Relaxed structures from a DFT study of a free-standing (001) film of 4 cation layers cut from monoclinic (P21/c) Hf0.5Zr0.5O2; Hf and Zr in alternate planes, with 2 H2O taken up on each face per 27 Å² cell

They can include metastable forms, forms that only their symmetry keeps from distorting, and reference structures, such as a clean host or a free molecule. Many lattices were held, and may come from another functional. Learned potentials proposed many of the starting structures, and made any amorphous part.

A film (8 H, 4 Hf, 20 O and 4 Zr atoms), relaxed in r2SCAN+rVV10:
36
Lattice="5.1087 0 0 0 5.2076 0 0 0 26.2" pbc="T T F"
O 2.285 1.195 6.981
H 2.689 2.081 7.045
H 4.283 4.024 6.988
H 1.318 1.312 7.066
O 3.851 3.776 7.811
O 4.699 1.197 8.121
H 0.612 5.146 8.378
O 1.249 4.42 8.637
Hf 3.098 0.256 8.961
Zr 0.075 2.762 9.342
O 1.872 1.788 9.617
O 3.626 3.979 10.344
O 4.113 1.288 10.622
O 0.818 3.443 11.296
Hf 2.552 2.406 11.566
Zr 4.781 4.986 11.995
O 1.402 0.869 12.262
O 3.194 3.874 12.957
O 3.686 1.351 13.203
O 0.403 4.368 13.922
Hf 2.139 0.231 14.172
Zr 4.365 2.811 14.6
O 0.982 1.755 14.887
O 2.766 3.921 15.538
O 3.252 1.228 15.816
O 5.044 3.424 16.563
Hf 1.729 2.45 16.81
Zr 3.803 4.953 17.225
O 0.562 0.836 17.549
H 1.187 0.105 17.812
O 2.203 4.018 18.049
O 3.039 1.486 18.339
H 4.251 3.112 19.133
H 0.509 3.885 19.109
H 2.6 1.28 19.17
O 4.652 3.998 19.219

A film (8 H, 4 Hf, 20 O and 4 Zr atoms), relaxed in r2SCAN+rVV10:
36
Lattice="5.1087 0 0 0 5.2076 0 0 0 26.3" pbc="T T F"
O 2.272 1.176 7.024
H 4.272 4.013 7.035
H 1.305 1.295 7.111
H 2.678 2.062 7.085
O 3.841 3.765 7.858
O 4.688 1.186 8.165
H 0.601 5.136 8.427
O 1.237 4.41 8.688
Hf 3.088 0.243 9.007
Zr 0.063 2.751 9.389
O 1.863 1.779 9.661
O 3.615 3.967 10.392
O 4.103 1.276 10.667
O 0.804 3.424 11.346
Hf 2.54 2.39 11.612
Zr 4.774 4.976 12.04
O 1.398 0.845 12.3
O 3.181 3.86 13.007
O 3.676 1.339 13.249
O 0.391 4.36 13.968
Hf 2.135 0.206 14.222
Zr 4.338 2.814 14.646
O 0.975 1.743 14.923
O 2.771 3.931 15.609
O 3.256 1.231 15.856
O 5.058 3.433 16.592
Hf 1.681 2.348 16.847
Zr 3.94 5.017 17.252
O 0.547 0.822 17.54
H 1.5 4.762 17.935
O 2.131 4.011 18.146
O 3.034 1.498 18.407
H 4.094 3.039 19.133
H 2.534 1.229 19.184
H 0.371 3.758 19.276
O 4.52 3.913 19.268

A film (8 H, 4 Hf, 20 O and 4 Zr atoms), relaxed in r2SCAN+rVV10:
36
Lattice="5.1087 0 0 0 5.2076 0 0 0 26.3" pbc="T T F"
O 2.371 1.236 7.035
H 1.408 1.373 7.017
H 2.782 2.121 7.143
H 4.297 4.02 7.072
O 3.817 3.732 7.856
O 4.739 1.158 8.127
H 0.278 0.417 8.348
O 1.229 4.401 8.75
Hf 2.969 0.183 9.035
Zr 0.114 2.854 9.415
O 1.838 1.757 9.69
O 3.606 3.959 10.412
O 4.092 1.261 10.653
O 0.805 3.43 11.369
Hf 2.558 2.384 11.621
Zr 4.77 5 12.047
O 1.404 0.848 12.309
O 3.184 3.87 13.017
O 3.682 1.351 13.251
O 0.386 4.386 13.986
Hf 2.136 0.216 14.229
Zr 4.344 2.83 14.653
O 0.985 1.767 14.921
O 2.775 3.945 15.617
O 3.262 1.244 15.856
O 5.059 3.44 16.602
Hf 1.687 2.363 16.85
Zr 3.945 5.031 17.253
O 0.556 0.829 17.533
H 1.506 4.774 17.937
O 2.136 4.024 18.152
O 3.041 1.511 18.407
H 4.101 3.069 19.147
H 2.545 1.241 19.186
H 0.378 3.788 19.283
O 4.528 3.943 19.279
